Relaxed structures from a DFT study of 4H-SiC (P63mc) with Sb on 2.78% of the C sites (1.3×10²¹ cm⁻³); periodic array of neutral dopants, site beside 4 Si (hexagonal), at the undoped r2SCAN lattice

They can include metastable forms, forms that only their symmetry keeps from distorting, and reference structures, such as a clean host or a free molecule. Many lattices were held, and may come from another functional.

A doped cell (35 C, 1 Sb and 36 Si atoms), relaxed in r2SCAN on the undoped crystal's lattice:
72
Lattice="9.2335 0 0 -4.6167 7.9964 0 0 0 10.0772" pbc="T T T"
Si 4.617 2.665 0.019
Si 0 5.331 0.001
Sb 0 0 1.832
C 3.134 0.011 1.884
C 6.1 0.011 1.884
C 1.576 2.709 1.884
C 4.617 2.665 1.905
C 7.657 2.709 1.884
C 0 5.331 1.884
C 3.059 5.277 1.884
C 6.174 5.277 1.884
Si 3.084 1.781 2.534
Si 6.149 1.781 2.534
Si -1.543 4.44 2.51
Si 1.543 4.44 2.51
Si 4.617 4.435 2.534
Si 0 7.113 2.51
Si 0 2.144 2.666
Si -2.76 6.925 2.666
Si 2.76 6.925 2.666
C 3.074 1.775 4.427
C 6.159 1.775 4.427
C -1.538 4.443 4.404
C 1.538 4.443 4.404
C 4.617 4.446 4.427
C 0 7.107 4.404
C 0 1.828 4.497
C -3.034 7.083 4.497
C 3.034 7.083 4.497
Si 0 0 5.029
Si 4.617 2.665 5.048
Si 0 5.331 5.035
Si 3.106 0.002 5.068
Si 6.127 0.002 5.068
Si 1.555 2.689 5.068
Si 7.678 2.689 5.068
Si 3.066 5.305 5.068
Si 6.168 5.305 5.068
C 0 0 6.929
C -1.549 2.688 6.93
C 1.549 2.688 6.93
C 4.617 2.665 6.936
C -3.064 5.311 6.93
C 0 5.331 6.925
C 3.064 5.311 6.93
C -1.515 7.994 6.93
C 1.515 7.994 6.93
Si 1.581 0.913 7.496
Si 7.653 0.913 7.496
Si 4.617 6.171 7.496
Si 4.617 0.896 7.576
Si 0 3.558 7.559
Si 3.084 3.55 7.576
Si 6.149 3.55 7.576
Si -1.536 6.217 7.559
Si 1.536 6.217 7.559
C 1.588 0.917 9.362
C 7.645 0.917 9.362
C 4.617 6.162 9.362
C 4.617 0.892 9.462
C 0 3.554 9.453
C 3.081 3.552 9.462
C 6.152 3.552 9.462
C -1.539 6.219 9.453
C 1.539 6.219 9.453
Si 0 0 9.598
Si -1.541 2.671 10.068
Si 1.541 2.671 10.068
Si -3.074 5.327 10.068
Si 3.074 5.327 10.068
Si -1.533 7.995 10.068
Si 1.533 7.995 10.068

A doped cell (35 C, 1 Sb and 36 Si atoms), relaxed in r2SCAN on the undoped crystal's lattice:
72
Lattice="9.2335 0 0 -4.6167 7.9964 0 0 0 10.0772" pbc="T T T"
Si 3.078 0.002 0.009
Si -1.539 2.668 0
Si 1.54 2.665 0.009
Si 4.615 2.665 0.009
Si -3.077 5.331 0
Si -0.002 5.331 0
C 0.046 0.027 1.795
C 6.109 0.027 1.796
C 3.078 5.278 1.795
C 3.078 0.002 1.887
C -1.539 2.665 1.893
C 1.541 2.665 1.887
C 4.615 2.665 1.887
C -3.079 5.332 1.894
C 0.001 5.332 1.893
Si 3.078 7.108 2.094
Si 0.006 1.78 2.506
Si 3.078 1.777 2.517
Si 6.149 1.78 2.506
Si -1.539 4.443 2.525
Si 1.54 4.436 2.506
Si 4.615 4.436 2.506
Si -3.073 7.113 2.506
Si -0.005 7.113 2.506
C 0.024 1.831 4.405
C 3.078 1.777 4.41
C 6.131 1.831 4.405
C -1.539 4.443 4.415
C 1.505 4.395 4.405
C 4.65 4.395 4.405
C -3.02 7.103 4.405
C -0.059 7.103 4.405
Sb 3.077 7.108 4.409
Si 3.078 0.001 5.041
Si -1.539 2.673 5.043
Si 1.539 2.666 5.04
Si 4.616 2.666 5.041
Si -3.072 5.328 5.042
Si -0.007 5.328 5.042
Si 0.329 0.191 5.195
Si 5.826 0.191 5.195
Si 3.078 4.951 5.195
C 3.078 -0.001 6.931
C -1.539 2.669 6.924
C 1.538 2.667 6.931
C 4.618 2.667 6.931
C -3.075 5.33 6.924
C -0.003 5.33 6.924
C 0.041 0.025 7.015
C 6.114 0.025 7.015
C 3.078 5.284 7.015
Si 1.573 0.909 7.596
Si 4.582 0.909 7.596
Si 7.694 0.905 7.563
Si 3.078 3.515 7.596
Si 0.001 3.554 7.559
Si 6.154 3.554 7.559
Si -1.539 6.221 7.559
Si 1.525 6.212 7.563
Si 4.63 6.212 7.562
C 7.694 0.897 9.443
C 1.532 6.216 9.443
C 4.623 6.216 9.443
C 1.569 0.907 9.454
C 4.586 0.907 9.455
C 3.078 3.519 9.454
C 0.002 3.553 9.455
C 6.154 3.554 9.455
C -1.539 6.222 9.455
Si 0.033 0.02 10.01
Si 6.123 0.02 10.011
Si 3.078 5.294 10.01
